Relaxed structures from a DFT study of perovskite SrTiO3 with 1 Sc for Ti and 1 Ta for Ti in 8 formula units; lowest arrangement found, stress-free

They can include metastable forms, forms that only their symmetry keeps from distorting, and reference structures, such as a clean host or a free molecule. Many lattices were held, and may come from another functional. Learned potentials proposed many of the starting structures, and made any amorphous part.

A crystal, started in the perovskite structure (24 O, 1 Sc, 8 Sr, 1 Ta and 6 Ti atoms), loosely relaxed in PBEsol with the lattice free:
40
Lattice="7.8544 0.004 -0.0123 0.004 7.8366 -0.0032 -0.0122 -0.0032 7.8544" pbc="T T T"
O 1.968 5.646 0.039
Sr 7.771 7.804 0.01
O 2.034 0.065 1.665
O 0.008 1.904 1.922
Ti 1.905 1.917 1.896
Ti 5.824 1.968 1.859
O 3.934 2.059 1.938
O 5.963 3.924 1.855
Ti 1.92 5.816 1.93
O 3.942 5.824 1.922
Ti 5.857 5.887 1.888
O 7.838 5.968 1.915
O 5.821 0.012 1.997
O 1.893 3.932 2.192
Sr 3.979 3.969 3.802
Sr 7.782 3.958 3.838
O 1.954 6.191 3.804
Sr 3.941 7.801 3.808
Sr 7.806 7.814 3.812
O 1.941 1.699 3.881
O 5.888 2.028 3.896
O 5.882 5.805 3.869
O 2.247 3.867 5.581
O 6.146 0 5.781
Ta 1.939 1.964 5.84
Ti 5.85 2.016 5.794
O 7.834 2.234 5.842
O 7.761 5.577 5.837
Sc 1.94 5.883 5.837
Ti 5.887 5.954 5.805
O 3.924 1.664 5.858
O 5.618 3.867 5.922
O 3.996 6.122 5.855
O 1.681 0.062 6.148
O 5.879 1.873 7.822
O 1.971 2.264 7.825
Sr 3.915 3.986 7.815
Sr 7.766 3.969 7.827
O 5.882 5.945 7.827
Sr 3.918 7.783 7.811

A crystal, started in the perovskite structure (24 O, 1 Sc, 8 Sr, 1 Ta and 6 Ti atoms), loosely relaxed in PBEsol with the lattice free:
40
Lattice="7.8164 0.0004 -0.0038 0.0004 7.8179 0.0046 -0.0038 0.0046 7.9144" pbc="T T T"
O 2.298 0.01 1.901
Ti 1.954 1.989 1.881
O 3.906 5.545 1.906
Ti 5.862 5.891 1.88
O 0.091 1.646 1.953
Sc 5.863 1.982 1.961
O 3.826 2.299 2.025
O 1.624 3.938 2.039
O 6.196 4.018 1.96
Ta 1.954 5.892 1.956
O 0.017 6.223 2.038
O 5.541 7.754 2.017
Sr 3.93 0.087 3.956
Sr 7.765 0.089 3.968
O 1.928 1.901 3.979
O 5.907 2.002 4.024
Sr 3.939 3.916 3.957
Sr 7.751 3.912 3.968
O 5.809 5.85 3.98
O 2.042 5.943 3.953
Ti 1.938 2.023 5.845
Ti 5.822 5.915 5.849
O 6.013 0.005 5.901
O 3.907 1.83 5.903
Ti 5.839 2.004 5.919
O 2.117 3.928 5.871
O 0.028 5.729 5.871
Ti 1.916 5.927 5.911
O 0.023 2.107 5.967
O 5.738 3.937 5.967
O 3.915 6.019 6.005
O 1.824 7.815 6
Sr 3.954 0.073 7.828
Sr 7.773 0.084 7.835
O 5.839 1.94 7.833
Sr 3.926 3.895 7.825
Sr 7.761 3.916 7.833
O 1.991 2.037 7.912
O 1.89 5.81 7.903
O 5.938 5.922 7.913

A crystal, started in the perovskite structure (24 O, 1 Sc, 8 Sr, 1 Ta and 6 Ti atoms), relaxed in PBEsol with the lattice free:
40
Lattice="7.8466 0.0024 -0.0121 0.0024 7.859 -0.0026 -0.0121 -0.0026 7.8485" pbc="T T T"
O 5.884 1.864 0.013
O 2.034 2.215 0.018
Sr 3.952 4.016 0.011
Sr 7.802 4 0.025
O 5.933 5.946 0.016
Sr 3.967 7.848 0.003
Sr 7.781 0.007 0.056
O 1.964 5.578 0.084
O 2.055 7.844 1.702
O 0.03 1.863 1.948
Ti 5.854 2.007 1.916
O 5.974 3.904 1.901
O 3.96 5.807 1.939
Ti 5.885 5.941 1.936
Ti 1.961 5.98 1.943
Ti 1.935 2.036 1.968
O 3.951 2.009 2.012
O 0.006 5.946 1.984
O 5.841 7.84 2.034
O 1.914 3.864 2.228
Sr 3.989 4.018 3.843
O 1.995 6.12 3.847
O 1.942 1.656 3.923
O 5.931 2.01 3.937
Sr 7.811 3.999 3.881
O 5.881 5.812 3.91
Sr 3.965 7.833 3.858
Sr 7.825 7.841 3.861
O 2.258 3.85 5.62
Ti 5.871 2.034 5.837
O 6.164 7.844 5.82
O 3.946 1.652 5.874
Ta 1.965 1.953 5.882
O 0.004 2.216 5.921
O 7.774 5.578 5.862
Sc 1.961 5.883 5.889
Ti 5.908 5.982 5.857
O 4.013 6.118 5.922
O 5.634 3.863 5.955
O 1.704 0.037 6.179

A crystal, started in the perovskite structure (24 O, 1 Sc, 8 Sr, 1 Ta and 6 Ti atoms), relaxed in r2SCAN+rVV10 with the lattice free:
40
Lattice="7.8596 0.0013 -0.0114 0.0013 7.8678 -0.0031 -0.0114 -0.0031 7.8606" pbc="T T T"
O 5.908 1.883 0.012
O 2.012 2.2 0.014
Sr 3.961 4.007 0.016
Sr 7.818 3.996 0.029
O 5.926 5.943 0.015
Sr 3.974 7.849 0.009
O 1.976 5.613 0.084
Sr 7.805 7.866 0.05
O 2.044 7.855 1.723
Ti 5.87 2.003 1.925
O 5.97 3.908 1.913
Ti 5.9 5.941 1.945
Ti 1.968 5.98 1.948
O 0.028 1.882 1.966
Ti 1.943 2.032 1.972
O 3.956 2.002 1.991
O 3.965 5.829 1.952
O 0.003 5.942 1.974
O 5.86 7.85 2.023
O 1.928 3.87 2.209
O 1.983 6.109 3.849
O 1.962 1.681 3.928
O 5.919 2.003 3.942
Sr 3.994 4.015 3.859
Sr 7.831 4 3.889
O 5.9 5.831 3.913
Sr 3.977 7.84 3.87
Sr 7.84 7.847 3.876
O 2.237 3.854 5.643
O 6.149 7.854 5.839
O 3.948 1.679 5.898
Ta 1.97 1.955 5.893
Ti 5.885 2.03 5.852
O 0.003 2.2 5.909
O 7.784 5.611 5.88
Sc 1.966 5.889 5.897
Ti 5.915 5.98 5.873
O 4.019 6.108 5.913
O 5.662 3.868 5.953
O 1.72 0.04 6.162

A crystal, started in the perovskite structure (ScSr8TaTi6O24), relaxed in LDA with the lattice free:
{"group": "Cm", "cell": {"a": 11.026, "b": 10.977, "c": 7.762, "beta": 90.05}, "sites": [["O", "2a", 0.2126, 0.5, 0.4912], ["O", "2a", 0.2418, 0, 0.4981], ["O", "2a", 0.2598, 0, 0.9988], ["O", "2a", 0.2883, 0.5, 0.0049], ["O", "4b", 0.0226, 0.2631, 0.4938], ["O", "4b", 0.1211, 0.3695, 0.7826], ["O", "4b", 0.1255, 0.3735, 0.2091], ["O", "4b", 0.1257, 0.1249, 0.2378], ["O", "4b", 0.1261, 0.1238, 0.7577], ["O", "4b", 0.3745, 0.1242, 0.7395], ["O", "4b", 0.3755, 0.3734, 0.2855], ["O", "4b", 0.3763, 0.1246, 0.2574], ["O", "4b", 0.3805, 0.3698, 0.7086], ["O", "4b", 0.4782, 0.2634, 0.9997], ["Sc", "2a", 0.251, 0.5, 0.7488], ["Sr", "2a", 0.0068, 0, 0.5071], ["Sr", "2a", 0.0105, 0, 0.9987], ["Sr", "2a", 0.4908, 0, 0.5089], ["Sr", "2a", 0.4942, 0, 0.9957], ["Sr", "4b", 0.2495, 0.246, 0.9965], ["Sr", "4b", 0.2508, 0.2464, 0.508], ["Ta", "2a", 0.2504, 0.5, 0.2488], ["Ti", "2a", 0.25, 0, 0.2525], ["Ti", "2a", 0.2501, 0, 0.7528], ["Ti", "4b", 0.0008, 0.251, 0.2566], ["Ti", "4b", 0.4994, 0.2506, 0.7581]]}
